Relaxed structures from a DFT study of antisite disorder in Ru2Al3 (I4/mmm); long-range order parameter 0.75, where 1 is ordered and 0 random

They can include metastable forms, forms that only their symmetry keeps from distorting, and reference structures, such as a clean host or a free molecule. Many lattices were held, and may come from another functional. Learned potentials proposed many of the starting structures, and made any amorphous part.

A periodic cell (120 Al and 80 Ru atoms), relaxed in PBEsol with the lattice free:
200
Lattice="12.346 -6.1322 0.0061 -6.1752 -12.2686 0.0213 0.0042 0.0227 -14.5016" pbc="T T T"
Al -5.938 -12.234 -14.458
Al 9.249 -12.249 -14.474
Al 0.041 -9.136 -14.473
Al 0.039 -6.102 -14.473
Al 2.98 -15.274 -14.443
Al 6.311 -15.21 -14.432
Al 9.124 -9.251 -14.441
Al 8.981 -6.16 -14.399
Ru -1.326 -13.681 -13.184
Ru 4.612 -10.714 -13.174
Ru 4.603 -16.948 -13.088
Al 1.369 -13.59 -13.126
Ru 1.539 -10.785 -13.074
Ru -1.561 -10.675 -13.129
Ru 4.599 -7.634 -13.123
Ru 4.599 -4.569 -13.137
Ru 4.593 -13.812 -12.989
Ru -4.609 -10.732 -13.007
Ru -1.482 -7.664 -12.963
Al 10.932 -7.726 -13.037
Ru 1.559 -7.643 -12.956
Ru 1.635 -4.592 -12.966
Ru 1.519 -1.524 -13.029
Ru 7.693 -13.752 -12.901
Ru 7.701 -10.712 -12.918
Ru 7.578 -7.647 -12.856
Ru 7.696 -4.562 -12.946
Ru -1.528 -4.448 -12.922
Al 3.228 -2.868 -11.89
Al 3.183 -12.171 -11.793
Al -3.008 -6.135 -11.772
Al 6.099 -3.052 -11.768
Al 6.125 -15.42 -11.736
Al 3.068 -15.29 -11.675
Al 6.035 -12.138 -11.691
Al 6.001 -9.272 -11.717
Al -3.049 -9.203 -11.742
Al 3.151 -9.171 -11.75
Al 0.024 -6.069 -11.68
Al 9.235 -6.147 -11.706
Al -6.061 -12.206 -11.613
Al -0.177 -12.037 -11.585
Al 9.162 -9.148 -11.593
Al 5.989 -6.044 -11.593
Al 0.16 -3.116 -11.582
Ru -2.929 -12.333 -11.476
Ru 3.346 -6.165 -11.479
Ru 0.042 -9.398 -11.275
Ru 4.539 -4.246 -10.271
Al 7.583 -13.851 -10.23
Al 4.681 -13.797 -10.161
Al 1.643 -7.559 -10.241
Al 7.806 -10.876 -10.111
Al -4.508 -10.777 -10.061
Al 1.733 -10.775 -10.068
Ru 4.354 -10.729 -10.109
Ru 4.768 -7.828 -10.05
Al -1.451 -7.749 -10.135
Al 7.588 -7.575 -10.116
Al -1.566 -4.573 -10.055
Al 1.814 -4.559 -10.118
Al 7.785 -4.59 -10.14
Al 4.59 -16.911 -10.049
Al 1.394 -13.7 -9.965
Al -1.744 -10.709 -9.964
Al 10.842 -7.615 -10.044
Al 1.702 -1.467 -10.007
Al -1.639 -13.757 -9.914
Ru 6.123 -15.345 -8.861
Ru 9.189 -9.117 -8.865
Ru 0.089 -6.103 -8.867
Ru 0.06 -3.106 -8.872
Ru 3.064 -15.225 -8.824
Ru -6.144 -12.248 -8.793
Ru 3.211 -6.157 -8.751
Ru 6.211 -12.314 -8.713
Al 6.156 -9.464 -8.709
Ru -3.227 -9.051 -8.737
Al 0.198 -9.103 -8.689
Al -3.142 -6.379 -8.656
Ru 9.26 -6.118 -8.707
Ru 6.21 -5.931 -8.742
Ru 2.975 -9.006 -8.629
Al 6.055 -3.255 -8.592
Al 3.223 -12.364 -8.549
Ru -0.023 -12.043 -8.547
Ru -3.086 -12.236 -8.398
Ru 3.129 -3.072 -8.369
Ru 4.806 -7.745 -7.399
Al 7.571 -7.705 -7.359
Ru -1.738 -4.767 -7.366
Al 4.69 -16.813 -7.314
Ru 7.901 -10.838 -7.336
Al -4.793 -10.586 -7.303
Al -1.646 -10.423 -7.264
Al 10.924 -7.763 -7.321
Ru -1.419 -7.61 -7.349
Al 1.392 -4.655 -7.267
Al 1.363 -1.598 -7.311
Al 1.565 -13.919 -7.189
Al 4.75 -13.937 -7.171
Al -1.468 -13.71 -7.176
Al 1.725 -10.602 -7.18
Al 7.795 -4.563 -7.238
Al 7.573 -13.895 -7.117
Al 4.627 -10.7 -7.091
Al 1.602 -7.483 -7.132
Al 4.648 -4.893 -7.143
Al 9.233 -6.273 -5.979
Ru 9.274 -9.193 -5.921
Ru -6.032 -12.296 -5.783
Ru 3.041 -12.269 -5.771
Al -3.264 -12.122 -5.79
Al 0.129 -12.092 -5.815
Al 3.114 -3.215 -5.806
Ru 6.132 -3.081 -5.754
Ru 3.097 -15.394 -5.699
Ru 6.2 -12.272 -5.689
Ru 0.017 -9.211 -5.697
Ru 6.241 -9.22 -5.712
Ru 3.107 -9.139 -5.693
Ru 6.323 -6.174 -5.68
Ru -0.047 -6.108 -5.706
Ru -0.073 -3.102 -5.742
Ru 6.126 -15.386 -5.635
Ru -3.128 -9.229 -5.645
Ru -3.116 -6.188 -5.649
Ru 3.069 -6.056 -5.622
Al 4.614 -17.024 -4.485
Al 4.676 -7.642 -4.469
Al -1.613 -4.549 -4.478
Al -1.517 -13.754 -4.366
Al 1.58 -13.848 -4.422
Al 4.602 -13.774 -4.43
Al 4.64 -10.739 -4.386
Al 7.769 -10.717 -4.416
Al -1.553 -7.687 -4.441
Al 7.823 -7.748 -4.374
Al 1.532 -7.638 -4.369
Al 7.716 -4.567 -4.383
Al 1.402 -1.63 -4.357
Al 7.675 -13.811 -4.346
Al -4.761 -10.677 -4.274
Al -1.541 -10.642 -4.305
Al 1.667 -10.626 -4.32
Ru 10.58 -7.415 -4.261
Al 4.753 -4.701 -4.332
Al 1.414 -4.609 -4.315
Al 0.003 -15.313 -2.806
Al 3.109 -15.337 -2.807
Al 6.093 -15.294 -2.794
Al 3.099 -12.297 -2.794
Al 6.165 -12.269 -2.796
Al 0.05 -12.236 -2.797
Al -3.111 -9.159 -2.779
Al 0.005 -9.154 -2.758
Al 6.192 -9.197 -2.809
Al 3.148 -9.126 -2.804
Al 6.252 -6.206 -2.804
Al 12.245 -6.233 -2.773
Al -3.065 -6.126 -2.786
Al -0.085 -6.133 -2.769
Al 3.094 -6.147 -2.835
Al -0.203 -2.975 -2.783
Al -3.139 -12.276 -2.749
Al 9.369 -9.103 -2.676
Al 3.089 -3.06 -2.741
Al 9.269 -6.22 -2.637
Ru -1.528 -13.773 -1.579
Ru -4.718 -10.731 -1.583
Ru -1.571 -10.709 -1.605
Ru 1.578 -10.717 -1.583
Ru 4.65 -10.73 -1.598
Ru 4.658 -7.656 -1.552
Ru 1.535 -7.64 -1.551
Ru 1.53 -4.586 -1.595
Ru 4.642 -4.617 -1.612
Ru 7.751 -4.592 -1.566
Ru 4.607 -13.852 -1.477
Ru 1.546 -13.805 -1.485
Ru 7.694 -13.796 -1.533
Ru 7.739 -10.727 -1.543
Ru -1.564 -7.656 -1.484
Ru 1.498 -1.542 -1.541
Ru 7.702 -7.697 -1.431
Ru -1.552 -4.581 -1.439
Al 4.631 -16.853 -1.226
Ru 10.787 -7.57 -1.12
Al -0.066 -12.081 -0.152
Al 3.14 -12.205 -0.101
Al 3.055 -9.166 -0.051
Al 6.13 -3.163 -0.124
Al -3.091 -12.282 0.003
Al 6.208 -12.257 -0.012
Al -3.114 -9.167 -0.009
Al 6.18 -9.236 -0.029
Al 3.046 -6.126 -0.036
Al 6.142 -6.125 -0.012
Al 0.167 -3.198 -0.019
Ru 3.12 -3.031 -0.037

A periodic cell (120 Al and 80 Ru atoms), relaxed in PBEsol with the lattice free:
200
Lattice="-12.2677 0.0046 0.0083 -0.0099 0.0072 14.6798 -0.0057 15.2905 0.0075" pbc="T T T"
Al -2.86 2.878 0.032
Al -12.261 6.106 0.016
Al -6.301 6.109 0.014
Al -6.352 9.321 0.011
Al -12.226 12.133 0.036
Al -9.264 12.05 0.027
Ru -9.21 0.04 0.135
Al -12.096 0.08 0.15
Al -3.187 0.127 0.083
Al -9.21 3.005 0.113
Al -6.241 2.978 0.073
Al -0.01 3.02 0.08
Al -9.189 6.144 0.056
Ru -4.586 7.685 1.073
Ru -4.578 10.687 1.415
Al -7.63 13.748 1.396
Ru -1.541 13.742 1.398
Al -4.516 4.588 1.475
Ru -1.634 4.617 1.543
Ru -10.772 7.649 1.537
Ru -1.643 7.632 1.456
Ru -1.585 10.688 1.507
Ru -4.681 13.784 1.49
Ru -7.67 1.512 1.65
Ru -1.511 1.493 1.619
Ru -4.592 1.679 1.631
Ru -10.749 4.601 1.597
Ru -7.61 7.679 1.574
Ru -10.741 10.676 1.593
Ru -7.676 10.737 1.628
Ru -10.712 13.722 1.621
Ru -10.734 1.548 1.678
Ru -7.542 4.613 1.657
Al -3.111 12.238 2.742
Al -0.059 3.134 2.836
Al -0.105 6.138 2.823
Al -9.183 6.155 2.763
Al -9.225 9.125 2.762
Al -0.132 9.131 2.757
Al -5.937 9.157 2.779
Al -6.058 12.152 2.806
Al -0.074 12.175 2.849
Al -3.087 15.218 2.763
Al -6.062 0.049 2.919
Al -9.192 3.108 2.92
Al -5.999 6.25 2.877
Al -9.194 12.225 2.917
Al -0.022 15.198 2.875
Al -9.223 15.257 2.907
Al -6.188 3.033 2.984
Al -2.957 3.064 2.951
Ru -3.389 6.235 3.002
Ru -3.234 8.976 3.05
Al -1.568 1.412 4.4
Al -10.747 1.513 4.41
Al -10.711 4.708 4.382
Al -7.634 4.661 4.414
Al -1.768 4.825 4.437
Al -10.794 7.645 4.395
Al -7.568 7.769 4.433
Al -7.712 10.61 4.403
Al -1.762 10.643 4.396
Al -10.691 10.675 4.418
Al -4.652 13.682 4.445
Al -7.699 1.491 4.528
Al -4.544 1.609 4.45
Al -1.774 7.59 4.524
Al -10.762 13.693 4.484
Al -1.57 13.694 4.506
Al -7.622 13.775 4.549
Al -4.545 4.715 4.641
Al -4.458 10.577 4.559
Al -4.545 7.685 4.749
Ru -6.022 0.032 5.741
Ru -9.243 3.102 5.679
Ru -6.14 3.091 5.703
Al -0.084 3.11 5.728
Ru -0.057 6.126 5.72
Ru -0.036 12.076 5.701
Ru -9.144 12.192 5.747
Ru -0.033 15.267 5.731
Ru -2.969 3.034 5.779
Ru -9.256 9.097 5.8
Ru -3.126 12.268 5.847
Ru -9.23 15.27 5.757
Al -9.12 6.244 5.908
Ru -6.253 6.178 5.871
Al -0.078 9.247 5.875
Ru -6.162 9.301 5.898
Al -6.174 12.088 5.97
Al -3.166 15.263 5.955
Ru -3.126 6.125 6.188
Ru -3.005 9.176 6.195
Al -10.7 1.482 7.269
Ru -7.663 1.554 7.277
Al -7.605 4.471 7.303
Al -4.751 4.47 7.334
Al -10.73 4.568 7.275
Al -10.744 13.736 7.257
Al -1.461 13.726 7.338
Al -1.504 1.516 7.357
Al -4.749 1.641 7.373
Al -1.505 4.581 7.392
Al -1.422 7.521 7.39
Al -10.78 7.741 7.419
Al -4.794 7.705 7.418
Al -7.807 10.613 7.445
Al -10.661 10.76 7.388
Al -1.545 10.91 7.38
Al -4.65 13.737 7.441
Al -7.694 13.877 7.364
Al -7.59 7.804 7.463
Al -4.6 10.697 7.494
Ru -9.218 3.033 8.63
Ru -9.178 6.136 8.577
Ru -12.264 3.084 8.725
Ru -12.162 6.055 8.72
Ru -12.242 12.262 8.747
Ru -9.224 15.285 8.733
Ru -12.208 0.029 8.788
Ru -6.137 0.032 8.827
Ru -3.073 0.02 8.75
Ru -3.065 3.112 8.767
Al -3.213 5.939 8.844
Ru -9.203 12.293 8.77
Ru -6.168 12.278 8.786
Ru -6.163 3.104 8.912
Ru -6.173 6.092 8.881
Al -2.877 9.21 8.933
Ru -0.098 9.172 8.909
Ru -3.088 12.231 8.918
Ru -9.274 9.184 8.972
Ru -6.177 9.224 9.029
Al -1.469 1.515 10.042
Al -7.845 4.572 10.037
Al -7.786 1.489 10.091
Al -10.671 1.608 10.14
Al -4.608 1.636 10.143
Al -10.665 4.532 10.069
Al -10.681 13.757 10.13
Al -1.496 13.813 10.053
Al -10.72 7.511 10.169
Al -7.756 7.554 10.209
Al -4.711 7.591 10.242
Al -7.755 10.891 10.198
Al -4.638 13.816 10.195
Al -1.291 7.402 10.3
Al -4.65 10.801 10.274
Al -10.795 10.857 10.257
Al -1.346 10.921 10.305
Ru -1.659 4.734 10.361
Ru -4.473 4.6 10.546
Ru -7.785 13.823 10.456
Ru -2.824 2.801 11.55
Ru -9.171 3.126 11.604
Al -6.345 3.066 11.729
Ru -12.014 5.879 11.678
Al -6.284 9.285 11.688
Ru -0.117 12.653 11.746
Al -3.144 0.189 11.804
Al -0.084 3.126 11.819
Al -6.228 5.915 11.794
Al -12.224 9.155 11.818
Al -9.245 9.189 11.816
Al -2.929 9.162 11.808
Al -3.019 12.274 11.79
Al -12.167 15.257 11.842
Al -3.017 6.172 11.869
Al -9.193 12.384 11.941
Al -6.2 12.393 11.883
Al -6.217 15.28 11.904
Al -9.151 0.011 11.994
Al -9.29 5.932 11.978
Al -4.362 4.237 13.047
Ru -7.639 7.613 13.047
Ru -4.603 10.661 13.003
Ru -1.423 7.601 13.099
Ru -10.758 10.746 13.082
Ru -7.702 10.735 13.113
Ru -1.483 10.716 13.1
Ru -4.495 13.81 13.133
Ru -10.744 1.555 13.193
Ru -4.65 1.647 13.221
Ru -1.589 4.574 13.241
Ru -10.708 7.651 13.221
Al -4.757 7.838 13.232
Ru -1.458 1.355 13.262
Ru -7.691 1.56 13.298
Ru -7.686 4.534 13.335
Ru -10.754 4.482 13.359
Ru -10.681 13.759 13.378
Ru -7.64 13.777 13.449
Al -1.572 13.9 13.355
Al -2.933 6.168 14.636
Ru -9.227 9.179 14.635
Al -2.946 9.277 14.636
Al -6.031 12.139 14.594
Al -6.059 0.136 14.682
Al -12.244 9.202 14.668
Al -3.135 12.142 14.654

A periodic cell (120 Al and 80 Ru atoms), relaxed in PBEsol with the lattice free:
200
Lattice="12.3252 -6.1739 0.0167 -6.1449 -12.3123 -0.0097 -0.0167 -3.081 -14.4828" pbc="T T T"
Al 3.15 -15.544 -14.391
Al 5.976 -15.452 -14.45
Al 9.271 -12.491 -14.416
Al 6.119 -12.444 -14.397
Al 2.922 -9.152 -14.416
Al 6.167 -9.074 -14.383
Al 9.271 -8.97 -14.417
Al 3.05 -12.293 -14.31
Ru -2.856 -9.418 -14.314
Al -1.435 -16.901 -13.381
Ru 7.589 -16.864 -13.051
Al -1.431 -10.958 -13.107
Ru 4.631 -10.744 -13.052
Ru 4.587 -7.635 -13.058
Al 1.543 -4.492 -13.111
Ru 4.615 -19.924 -13.005
Ru 1.448 -16.867 -12.96
Ru 7.739 -13.933 -13.031
Ru -1.571 -13.565 -12.961
Al 10.749 -10.85 -13.042
Ru 7.775 -10.744 -13.007
Ru -1.529 -7.517 -12.954
Ru 4.596 -16.963 -12.918
Ru -4.637 -13.871 -12.934
Ru 1.536 -13.873 -12.906
Ru 4.607 -13.848 -12.92
Ru 1.46 -10.719 -12.893
Ru 7.667 -7.651 -12.9
Ru 1.538 -7.57 -12.901
Al 6.211 -18.466 -11.667
Al 3.021 -18.425 -11.658
Ru -2.886 -15.733 -11.707
Al -0.223 -15.401 -11.659
Al 6.204 -12.322 -11.675
Al -3.255 -12.196 -11.695
Al -0.107 -9.196 -11.693
Al 3.127 -9.191 -11.683
Al 6.122 -9.228 -11.685
Al 6.087 -6.105 -11.729
Al 3.193 -6.033 -11.712
Al 3.109 -15.408 -11.622
Al 6.14 -15.407 -11.637
Al 9.127 -12.384 -11.589
Al 3.108 -12.281 -11.628
Ru -2.812 -9.472 -11.636
Al 9.299 -9.139 -11.614
Al -0.142 -2.912 -11.576
Al 0.116 -12.353 -11.534
Al 0.041 -6.145 -11.521
Ru 4.625 -19.738 -10.171
Al 1.432 -16.818 -10.102
Al -4.504 -13.941 -10.132
Al -1.654 -13.818 -10.139
Al 4.656 -13.838 -10.053
Al 1.616 -10.709 -10.078
Al 1.463 -7.805 -10.06
Al 7.727 -7.757 -10.125
Al -1.615 -7.724 -10.06
Al 4.634 -7.627 -10.068
Al 4.632 -17.021 -10.001
Al 7.784 -16.83 -9.97
Al 7.787 -14.012 -10.042
Al 1.555 -13.881 -10.034
Al -1.718 -10.863 -9.993
Al 4.663 -10.758 -10.016
Al 10.795 -10.786 -9.971
Al 7.693 -10.749 -10.03
Al 1.649 -4.443 -10.026
Ru 4.652 -4.977 -9.928
Ru 0.004 -12.234 -8.853
Ru 2.852 -18.442 -8.775
Ru 3.084 -15.386 -8.822
Ru 3.104 -12.291 -8.796
Ru 6.205 -12.321 -8.79
Ru 9.252 -12.331 -8.759
Ru 6.164 -9.151 -8.769
Ru 9.259 -9.219 -8.822
Ru 3.139 -9.138 -8.782
Ru 0.127 -6.067 -8.77
Ru -0.011 -3 -8.783
Ru 6.274 -18.477 -8.681
Ru -2.958 -15.368 -8.665
Ru 6.165 -15.411 -8.741
Ru -0.069 -15.339 -8.733
Ru -3.141 -12.361 -8.684
Al -0.129 -9.415 -8.594
Ru -3.033 -9.249 -8.585
Al 2.998 -6.196 -8.505
Al 6.274 -6.214 -8.516
Al 4.618 -16.883 -7.289
Al 4.625 -13.828 -7.274
Al 10.71 -10.704 -7.29
Al 10.739 -7.726 -7.337
Ru 4.614 -4.648 -7.276
Al 1.601 -16.724 -7.223
Al -4.595 -13.878 -7.229
Al -1.488 -13.87 -7.213
Al 7.69 -13.854 -7.221
Al 1.566 -13.847 -7.244
Al -1.697 -10.945 -7.168
Al 1.702 -10.888 -7.241
Al 4.663 -10.784 -7.239
Al 7.692 -10.796 -7.247
Al 1.516 -7.891 -7.238
Al 7.78 -7.895 -7.214
Al -1.639 -7.668 -7.231
Al 1.547 -4.356 -7.217
Ru -4.615 -10.794 -7.034
Al 4.615 -7.81 -6.999
Ru -0.035 -9.383 -5.989
Ru 9.228 -6.169 -5.968
Ru 6.06 -18.523 -5.892
Ru 6.25 -6.164 -5.908
Al 0.01 -6.086 -5.867
Ru 6.144 -15.387 -5.754
Ru -0.012 -12.374 -5.768
Ru 9.271 -9.303 -5.77
Ru 2.794 -6.204 -5.785
Ru 0.011 -15.465 -5.66
Ru 3.124 -15.371 -5.713
Ru -3.029 -12.412 -5.711
Ru 3.113 -12.342 -5.684
Ru 6.181 -12.297 -5.708
Ru -3.074 -9.206 -5.672
Ru 3.078 -9.229 -5.715
Ru 6.174 -9.226 -5.657
Ru -0.053 -3.058 -5.682
Ru 9.386 -12.355 -5.622
Ru 3.087 -3.09 -5.633
Al 1.521 -10.822 -4.562
Al 7.749 -7.672 -4.563
Al 10.683 -7.628 -4.558
Al 1.713 -17.008 -4.498
Al 4.685 -13.897 -4.457
Al -4.697 -13.762 -4.458
Al 7.747 -10.79 -4.479
Al 1.389 -7.885 -4.499
Al 4.591 -4.809 -4.511
Al 4.571 -17.047 -4.429
Al -1.483 -13.869 -4.384
Al 1.517 -13.855 -4.426
Al 7.662 -13.829 -4.424
Ru -4.718 -10.932 -4.391
Al -1.532 -10.763 -4.4
Al 4.598 -10.755 -4.441
Al -1.365 -7.965 -4.36
Al 1.487 -4.519 -4.365
Al -1.564 -4.54 -4.336
Ru 4.713 -7.445 -3.987
Ru 9.185 -6.44 -2.987
Al 0.019 -15.479 -2.869
Al 6.2 -15.482 -2.857
Al 3.184 -12.459 -2.914
Al 9.427 -12.522 -2.918
Ru 0.305 -9.541 -2.9
Al -3.263 -9.291 -2.926
Al 3.04 -9.154 -2.923
Al 2.846 -6.256 -2.918
Al 6.428 -6.162 -2.872
Al 3.087 -3.062 -2.871
Al 3.086 -15.399 -2.84
Al -3.159 -12.281 -2.801
Al 6.078 -12.3 -2.823
Al -0.046 -12.239 -2.752
Al 6.133 -9.274 -2.804
Al 9.292 -9.101 -2.816
Al -0.039 -2.955 -2.764
Al 6.109 -18.479 -2.735
Al -0.017 -6.279 -2.749
Ru 4.61 -4.846 -1.661
Ru 1.529 -13.804 -1.56
Ru 7.684 -13.755 -1.557
Ru -1.592 -4.61 -1.604
Ru 1.522 -4.637 -1.612
Ru 4.579 -16.924 -1.54
Ru -1.54 -13.893 -1.538
Ru 4.639 -13.896 -1.55
Ru 4.453 -10.766 -1.499
Ru -1.647 -10.691 -1.535
Ru -1.532 -7.847 -1.526
Ru 7.729 -4.644 -1.494
Al 1.752 -10.91 -1.405
Ru -4.656 -10.752 -1.435
Ru 1.52 -7.709 -1.364
Al 4.551 -7.621 -1.388
Ru 1.523 -1.52 -1.351
Al 7.942 -11.099 -1.321
Ru 10.764 -7.689 -1.161
Al 7.867 -7.603 -1.214
Al 3.1 -3.273 -0.196
Ru 0.002 -12.121 -0.06
Al 0.114 -9.387 -0.088
Al -3.256 -9.19 -0.062
Al 0.054 -3.232 -0.085
Al 6.263 -3.173 -0.124
Al 6.115 -18.26 -0.025
Al 6.136 -15.38 -0.029
Al 3.066 -15.341 -0.008
Al -3.019 -12.112 -0.011
Al -0.003 -6.054 -0.02
